Relaxed structures from a DFT study of gaseous Se(OH)(OEt); name: ethoxo(hydroxo)selenium

They can include metastable forms and fragments. An ion may have rearranged or come apart. Learned potentials proposed many of the starting structures.

The neutral form of Se(OH)(OEt) (2 C, 6 H, 2 O and 1 Se atoms, singlet), relaxed in ωB97X-D3(BJ):
11
pbc="F F F"
Se 0.361 -1.101 2.091
O 1.569 -2.112 1.251
H 1.157 -2.962 1.057
C -0.833 1.03 -1.12
C 0.106 0.581 -0.021
O -0.545 -0.474 0.708
H -0.369 1.831 -1.702
H -1.769 1.402 -0.698
H -1.061 0.2 -1.792
H 1.045 0.202 -0.436
H 0.34 1.403 0.664

The cation of Se(OH)(OEt) (2 C, 6 H, 2 O and 1 Se atoms, charge +1, doublet), relaxed in ωB97X-D3(BJ):
11
pbc="F F F"
Se 0.033 -1.284 1.773
O 0.725 -2.021 0.374
H 0.866 -2.978 0.477
C -0.843 0.731 -0.783
C 0.437 0.863 0.001
O 0.255 0.334 1.39
H -0.696 1.21 -1.754
H -1.668 1.232 -0.277
H -1.1 -0.315 -0.968
H 1.279 0.33 -0.438
H 0.712 1.897 0.204

The anion of Se(OH)(OEt) (2 C, 6 H, 2 O and 1 Se atoms, charge -1, doublet), relaxed in ωB97X-D3(BJ):
11
pbc="F F F"
Se 1.349 -0.673 -1.449
O 2.955 -1.807 -1.16
H 2.644 -2.496 -0.566
C -0.713 0.811 1.134
C -1.06 0.418 -0.304
O -0.056 0.751 -1.2
H -1.529 0.568 1.828
H 0.188 0.277 1.447
H -0.509 1.885 1.191
H -1.273 -0.667 -0.326
H -1.996 0.932 -0.595
